Relaxed structures from a DFT study of CH3C adsorbed on Si-terminated IrSi(011) (axes b < a < c)

They can include metastable forms and reference structures, such as a clean host or a free molecule. Learned potentials proposed many of the starting structures, and made any amorphous part.

A slab (C2H3Ir48Si48), relaxed in rev-vdW-DF2 with the first 48 atoms held:
101
Lattice="13.176 0 0 -5.5698 11.9409 0 0 0 22.5" pbc="T T F"
Si 6.923 2.416 6
Si -0.296 2.818 6
Si 2.237 5.401 6
Si 8.194 5.803 6
Si -2.449 8.386 6
Si 3.507 8.788 6
Si 6.04 11.371 6
Si -1.179 11.774 6
Ir 0.398 0.6 6.788
Ir 4.62 2.107 6.788
Ir 8.888 3.585 6.788
Ir -0.066 5.092 6.788
Ir 4.201 6.571 6.788
Ir 8.423 8.078 6.788
Ir -0.485 9.556 6.788
Ir 3.737 11.063 6.788
Ir 6.696 0.194 7.05
Ir 10.963 1.672 7.05
Ir 2.009 3.179 7.05
Ir 6.277 4.657 7.05
Ir -2.677 6.164 7.05
Ir 1.59 7.643 7.05
Ir 5.812 9.15 7.05
Ir -3.096 10.628 7.05
Si 2.703 0.961 7.837
Si 8.66 1.364 7.837
Si 11.193 3.947 7.837
Si 3.973 4.349 7.837
Si 6.506 6.932 7.837
Si -0.713 7.334 7.837
Si 1.82 9.917 7.837
Si 7.777 10.319 7.837
Si 12.434 0.724 8.916
Si 5.215 1.126 8.916
Si 7.747 3.709 8.916
Si 0.528 4.111 8.916
Si 3.061 6.694 8.916
Si 9.018 7.096 8.916
Si -1.625 9.68 8.916
Si 4.331 10.082 8.916
Ir 10.131 0.415 9.704
Ir 1.222 1.894 9.704
Ir 5.444 3.401 9.704
Ir 9.712 4.879 9.704
Ir 0.758 6.386 9.704
Ir 5.025 7.864 9.704
Ir -3.929 9.371 9.704
Ir 0.339 10.849 9.704
Ir 7.524 1.506 9.911
Ir -1.378 2.973 9.914
Ir 2.841 4.49 9.922
Ir 7.118 5.968 9.928
Ir -1.849 7.469 9.906
Ir 2.426 8.949 9.914
Ir 6.639 10.465 9.926
Ir -2.258 11.934 9.916
Si 3.507 2.275 10.742
Si 9.502 2.65 10.747
Si -1.165 5.25 10.736
Si 4.823 5.64 10.747
Si 7.323 8.258 10.736
Si 0.129 8.621 10.739
Si 2.618 11.231 10.736
Si -4.533 11.586 10.735
Si -3.248 8.451 11.847
Si 5.209 11.468 11.848
Si 0.096 2.115 11.892
Si 6.126 2.497 11.884
Si 8.593 5.098 11.878
Si 1.455 5.472 11.887
Si 3.919 8.123 11.89
Si -0.788 11.088 11.874
Ir 6.829 0.284 12.581
Ir 10.963 1.853 12.599
Ir 2.14 3.246 12.598
Ir 6.283 4.829 12.605
Ir -2.529 6.244 12.564
Ir 1.601 7.82 12.582
Ir 5.958 9.261 12.628
Ir -3.102 10.768 12.579
Ir 4.177 1.332 12.79
Ir 8.362 2.879 12.81
Ir -0.492 4.323 12.8
Ir 3.689 5.875 12.801
Ir 8.006 7.303 12.76
Ir -1.01 8.843 12.799
Ir 3.293 10.308 12.801
Ir 7.444 11.788 12.776
Si 9.082 0.644 13.421
Si 1.832 1.005 13.435
Si 4.396 3.614 13.408
Si 10.348 4.038 13.424
Si -0.277 6.607 13.402
Si 5.681 7.029 13.423
Si 0.961 10.01 13.416
Si 8.454 9.452 13.717
C 6.882 10.245 14.216
H 5.32 11.245 15.315
C 6.236 10.655 15.491
H 5.949 9.762 16.075
H 6.927 11.255 16.107

A slab (C2H3Ir48Si48), relaxed in rev-vdW-DF2 with the first 48 atoms held:
101
Lattice="13.176 0 0 -5.5698 11.9409 0 0 0 22.5" pbc="T T F"
Si 6.923 2.416 6
Si -0.296 2.818 6
Si 2.237 5.401 6
Si 8.194 5.803 6
Si -2.449 8.386 6
Si 3.507 8.788 6
Si 6.04 11.371 6
Si -1.179 11.774 6
Ir 0.398 0.6 6.788
Ir 4.62 2.107 6.788
Ir 8.888 3.585 6.788
Ir -0.066 5.092 6.788
Ir 4.201 6.571 6.788
Ir 8.423 8.078 6.788
Ir -0.485 9.556 6.788
Ir 3.737 11.063 6.788
Ir 6.696 0.194 7.05
Ir 10.963 1.672 7.05
Ir 2.009 3.179 7.05
Ir 6.277 4.657 7.05
Ir -2.677 6.164 7.05
Ir 1.59 7.643 7.05
Ir 5.812 9.15 7.05
Ir -3.096 10.628 7.05
Si 2.703 0.961 7.837
Si 8.66 1.364 7.837
Si 11.193 3.947 7.837
Si 3.973 4.349 7.837
Si 6.506 6.932 7.837
Si -0.713 7.334 7.837
Si 1.82 9.917 7.837
Si 7.777 10.319 7.837
Si 12.434 0.724 8.916
Si 5.215 1.126 8.916
Si 7.747 3.709 8.916
Si 0.528 4.111 8.916
Si 3.061 6.694 8.916
Si 9.018 7.096 8.916
Si -1.625 9.68 8.916
Si 4.331 10.082 8.916
Ir 10.131 0.415 9.704
Ir 1.222 1.894 9.704
Ir 5.444 3.401 9.704
Ir 9.712 4.879 9.704
Ir 0.758 6.386 9.704
Ir 5.025 7.864 9.704
Ir -3.929 9.371 9.704
Ir 0.339 10.849 9.704
Ir 7.535 1.519 9.924
Ir -1.369 3.001 9.939
Ir 7.117 5.959 9.919
Ir -1.842 7.48 9.921
Ir 2.428 8.955 9.92
Ir 6.643 10.466 9.922
Ir -2.262 11.928 9.908
Ir 2.837 4.476 9.984
Si 3.535 2.259 10.714
Si -4.547 11.609 10.732
Si 9.518 2.652 10.766
Si -1.165 5.264 10.752
Si 4.842 5.639 10.759
Si 7.317 8.248 10.75
Si 0.139 8.636 10.756
Si 2.626 11.242 10.751
Si 0.123 2.195 11.852
Si 6.138 2.558 11.884
Si 8.626 5.144 11.885
Si 1.493 5.546 11.868
Si 3.935 8.149 11.887
Si -3.212 8.469 11.878
Si -0.762 11.168 11.883
Si 5.257 11.495 11.884
Ir 6.843 0.348 12.608
Ir 11.014 1.891 12.627
Ir 6.331 4.875 12.648
Ir -2.447 6.237 12.573
Ir 1.63 7.865 12.625
Ir 5.986 9.275 12.61
Ir -3.058 10.817 12.587
Ir 4.155 1.438 12.825
Ir 8.384 2.902 12.83
Ir 3.712 5.895 12.808
Ir 8.033 7.331 12.805
Ir -0.986 8.9 12.814
Ir 3.32 10.342 12.816
Ir 7.506 11.862 12.788
Ir 2.064 3.368 12.97
Ir -0.46 4.372 13.185
Si 9.115 0.675 13.433
Si 1.873 1.01 13.421
Si 5.683 7.069 13.426
Si 8.241 9.614 13.408
Si 0.987 10.075 13.417
Si 4.465 3.683 13.474
Si 10.34 4.053 13.471
Si -0.255 6.724 13.454
C 0.886 3.808 14.435
C 1.037 3.881 15.9
H 1.549 4.835 16.131
H 1.676 3.07 16.281
H 0.067 3.877 16.418

A slab (C2H3Ir48Si48), relaxed in rev-vdW-DF2 with the first 48 atoms held:
101
Lattice="13.176 0 0 -5.5698 11.9409 0 0 0 22.5" pbc="T T F"
Si 6.923 2.416 6
Si -0.296 2.818 6
Si 2.237 5.401 6
Si 8.194 5.803 6
Si -2.449 8.386 6
Si 3.507 8.788 6
Si 6.04 11.371 6
Si -1.179 11.774 6
Ir 0.398 0.6 6.788
Ir 4.62 2.107 6.788
Ir 8.888 3.585 6.788
Ir -0.066 5.092 6.788
Ir 4.201 6.571 6.788
Ir 8.423 8.078 6.788
Ir -0.485 9.556 6.788
Ir 3.737 11.063 6.788
Ir 6.696 0.194 7.05
Ir 10.963 1.672 7.05
Ir 2.009 3.179 7.05
Ir 6.277 4.657 7.05
Ir -2.677 6.164 7.05
Ir 1.59 7.643 7.05
Ir 5.812 9.15 7.05
Ir -3.096 10.628 7.05
Si 2.703 0.961 7.837
Si 8.66 1.364 7.837
Si 11.193 3.947 7.837
Si 3.973 4.349 7.837
Si 6.506 6.932 7.837
Si -0.713 7.334 7.837
Si 1.82 9.917 7.837
Si 7.777 10.319 7.837
Si 12.434 0.724 8.916
Si 5.215 1.126 8.916
Si 7.747 3.709 8.916
Si 0.528 4.111 8.916
Si 3.061 6.694 8.916
Si 9.018 7.096 8.916
Si -1.625 9.68 8.916
Si 4.331 10.082 8.916
Ir 10.131 0.415 9.704
Ir 1.222 1.894 9.704
Ir 5.444 3.401 9.704
Ir 9.712 4.879 9.704
Ir 0.758 6.386 9.704
Ir 5.025 7.864 9.704
Ir -3.929 9.371 9.704
Ir 0.339 10.849 9.704
Ir 3.312 -0.001 9.92
Ir 7.526 1.51 9.922
Ir -1.379 2.973 9.908
Ir 2.849 4.504 9.924
Ir 7.121 5.986 9.939
Ir 2.431 8.944 9.918
Ir 6.648 10.465 9.92
Ir -1.849 7.461 9.984
Si 9.512 2.653 10.732
Si -1.151 5.244 10.714
Si 2.63 11.233 10.75
Si 3.509 2.287 10.751
Si 4.832 5.637 10.766
Si 7.325 8.25 10.752
Si 0.156 8.624 10.759
Si -4.547 11.621 10.756
Si 0.121 2.212 11.883
Si 6.14 2.539 11.884
Si 8.612 5.179 11.851
Si 1.451 5.542 11.884
Si 3.939 8.129 11.885
Si -3.194 8.531 11.868
Si -0.752 11.134 11.887
Si 5.277 11.454 11.878
Ir 6.869 0.319 12.609
Ir 11.001 1.861 12.588
Ir 2.157 3.332 12.608
Ir 6.327 4.875 12.627
Ir 1.644 7.86 12.648
Ir 6.042 9.222 12.573
Ir -3.057 10.849 12.626
Ir 4.203 1.385 12.815
Ir 8.389 2.906 12.788
Ir -0.532 4.423 12.825
Ir 3.697 5.886 12.829
Ir -0.975 8.88 12.808
Ir 3.347 10.316 12.805
Ir 7.503 11.885 12.813
Ir -2.623 6.353 12.97
Ir 8.028 7.357 13.183
Si 9.123 0.658 13.407
Si 1.869 1.119 13.417
Si 4.429 3.659 13.433
Si 10.362 3.995 13.421
Si 0.996 10.054 13.426
Si -0.222 6.668 13.475
Si 5.653 7.038 13.471
Si 8.234 9.708 13.454
C 9.375 6.792 14.434
C 9.522 6.866 15.899
H -3.182 7.84 16.132
H 10.192 6.08 16.281
H 8.552 6.824 16.416

A slab (C2H3Ir48Si48), relaxed in rev-vdW-DF2 with the first 48 atoms held:
101
Lattice="13.176 0 0 -5.5698 11.9409 0 0 0 22.5" pbc="T T F"
Si 6.923 2.416 6
Si -0.296 2.818 6
Si 2.237 5.401 6
Si 8.194 5.803 6
Si -2.449 8.386 6
Si 3.507 8.788 6
Si 6.04 11.371 6
Si -1.179 11.774 6
Ir 0.398 0.6 6.788
Ir 4.62 2.107 6.788
Ir 8.888 3.585 6.788
Ir -0.066 5.092 6.788
Ir 4.201 6.571 6.788
Ir 8.423 8.078 6.788
Ir -0.485 9.556 6.788
Ir 3.737 11.063 6.788
Ir 6.696 0.194 7.05
Ir 10.963 1.672 7.05
Ir 2.009 3.179 7.05
Ir 6.277 4.657 7.05
Ir -2.677 6.164 7.05
Ir 1.59 7.643 7.05
Ir 5.812 9.15 7.05
Ir -3.096 10.628 7.05
Si 2.703 0.961 7.837
Si 8.66 1.364 7.837
Si 11.193 3.947 7.837
Si 3.973 4.349 7.837
Si 6.506 6.932 7.837
Si -0.713 7.334 7.837
Si 1.82 9.917 7.837
Si 7.777 10.319 7.837
Si 12.434 0.724 8.916
Si 5.215 1.126 8.916
Si 7.747 3.709 8.916
Si 0.528 4.111 8.916
Si 3.061 6.694 8.916
Si 9.018 7.096 8.916
Si -1.625 9.68 8.916
Si 4.331 10.082 8.916
Ir 10.131 0.415 9.704
Ir 1.222 1.894 9.704
Ir 5.444 3.401 9.704
Ir 9.712 4.879 9.704
Ir 0.758 6.386 9.704
Ir 5.025 7.864 9.704
Ir -3.929 9.371 9.704
Ir 0.339 10.849 9.704
Ir 7.524 1.508 9.902
Ir -1.376 2.98 9.921
Ir 2.837 4.492 9.913
Ir 7.108 5.96 9.916
Ir -1.848 7.481 9.902
Ir 2.421 8.954 9.948
Ir 6.639 10.458 9.908
Ir -2.263 11.93 9.918
Si 3.512 2.275 10.739
Si 9.501 2.65 10.748
Si -1.177 5.268 10.702
Si 4.809 5.642 10.744
Si 7.318 8.247 10.731
Si 2.633 11.242 10.728
Si -4.548 11.591 10.741
Si 0.112 8.612 10.781
Si 0.113 2.084 11.868
Si 6.121 2.53 11.875
Si 8.557 5.112 11.873
Si 1.396 5.49 11.893
Si 3.885 8.117 11.866
Si -3.206 8.471 11.881
Si -0.775 11.117 11.871
Si 5.263 11.452 11.88
Ir -2.547 6.245 12.515
Ir 6.852 0.336 12.558
Ir 10.973 1.835 12.593
Ir 2.143 3.269 12.576
Ir 6.264 4.849 12.607
Ir 1.571 7.798 12.61
Ir 5.951 9.238 12.579
Ir -3.039 10.769 12.618
Ir -0.529 4.252 12.732
Ir 4.189 1.355 12.805
Ir 8.36 2.887 12.81
Ir 3.652 5.878 12.795
Ir 7.987 7.312 12.783
Ir 3.295 10.304 12.792
Ir 7.512 11.809 12.808
Ir -0.928 8.864 12.968
Si 9.104 0.643 13.407
Si 1.871 1.045 13.42
Si 4.387 3.64 13.411
Si 10.326 4.042 13.42
Si 5.641 7.037 13.414
Si 8.225 9.574 13.407
Si 0.993 10.139 13.421
Si -0.453 6.403 13.594
C 0.437 7.742 14.353
C 0.747 8.184 15.747
H 1.266 9.161 15.79
H 1.418 7.446 16.22
H -0.165 8.258 16.36
